Relaxed surfaces of Sr2Ir3Ga (R-3m)

Miller indices refer to the conventional cell with roughly a = 5.6 Å, c = 12.2 Å. A slab's termination, or an adsorbate's site, needn't be the most stable one. Unless it was free, the lattice is the bulk crystal's, which may come from another functional.

A (0001) slab with GaSr2 beyond the crystal's formula (Ga4Ir9Sr8), relaxed in r2SCAN:
21
Lattice="5.6065 0 0 -2.8033 4.8554 0 0 0 29.1151" pbc="T T F"
Sr 0 0 7.531
Ga 2.803 1.618 8.414
Sr 0 3.237 8.788
Ir 1.329 0.767 10.264
Ir 4.278 0.767 10.264
Ir 2.803 3.321 10.264
Sr 0 3.237 11.911
Ga 0 0 12.502
Sr 2.803 1.618 12.94
Ir 0 1.618 14.558
Ir -1.402 4.046 14.558
Ir 1.402 4.046 14.558
Sr 2.803 1.618 16.175
Ga 0 3.237 16.613
Sr 0 0 17.204
Ir -1.329 2.47 18.851
Ir 1.329 2.47 18.851
Ir 0 4.771 18.851
Sr 0 0 20.327
Ga 2.803 1.618 20.702
Sr 0 3.237 21.584

A (0001) slab with Ir2Sr4 beyond the crystal's formula (Ga4Ir14Sr12), relaxed in r2SCAN:
30
Lattice="5.6065 0 0 0 9.7108 0 0 0 24.9005" pbc="T T F"
Sr 0 0.269 7.319
Sr 2.803 4.629 7.402
Ir 2.803 1.636 8.335
Ga 0 6.505 8.417
Sr 2.803 8.165 8.635
Sr 0 3.24 8.85
Ir 1.497 5.63 10.223
Ir 4.109 5.63 10.223
Ir 0 8.241 10.197
Ir 1.366 0.808 10.309
Ir 4.24 0.808 10.309
Ir 2.803 3.27 10.349
Sr 2.803 8.1 11.852
Sr 0 3.23 12.036
Ga 0 0 12.45
Ga 2.803 4.855 12.45
Sr 0 6.481 12.865
Sr 2.803 1.611 13.048
Ir 2.803 6.441 14.551
Ir 1.366 8.903 14.592
Ir 4.24 8.903 14.592
Ir 0 1.47 14.704
Ir 1.497 4.08 14.677
Ir 4.109 4.08 14.677
Sr 0 6.471 16.05
Sr 2.803 1.546 16.265
Ga 0 3.205 16.483
Ir 2.803 8.075 16.565
Sr 2.803 5.082 17.498
Sr 0 9.441 17.581

A (0001) slab with Sr2 beyond the crystal's formula (Ga6Ir18Sr14), relaxed in r2SCAN:
38
Lattice="5.6065 0 0 0 9.7108 0 0 0 29.1151" pbc="T T F"
Sr 0 0.15 7.65
Ga 2.803 1.745 8.475
Sr 0 3.779 8.469
Sr 2.803 7.551 8.691
Ir 1.365 0.687 10.218
Ir 4.242 0.687 10.218
Ir 2.803 3.575 10.176
Ir 0 8.092 10.315
Ir 1.287 5.694 10.498
Ir 4.319 5.694 10.498
Sr 0 3.18 11.779
Sr 2.803 8.082 11.936
Ga 0 9.681 12.44
Ga 2.803 4.881 12.49
Sr 2.803 1.642 12.783
Sr 0 6.465 13.167
Ir 0 1.647 14.44
Ir 1.402 4.046 14.558
Ir 4.205 4.046 14.558
Ir 1.402 8.902 14.558
Ir 4.205 8.902 14.558
Ir 2.803 6.445 14.676
Sr 2.803 1.627 15.948
Sr 0 6.45 16.332
Ga 0 3.211 16.625
Ga 2.803 8.122 16.675
Sr 0 0.01 17.18
Sr 2.803 4.913 17.336
Ir 1.516 2.398 18.617
Ir 4.09 2.398 18.617
Ir 2.803 0 18.8
Ir 0 4.517 18.939
Ir 1.438 7.405 18.897
Ir 4.168 7.405 18.897
Sr 0 0.542 20.424
Sr 2.803 4.314 20.646
Ga 0 6.348 20.64
Sr 2.803 7.942 21.465
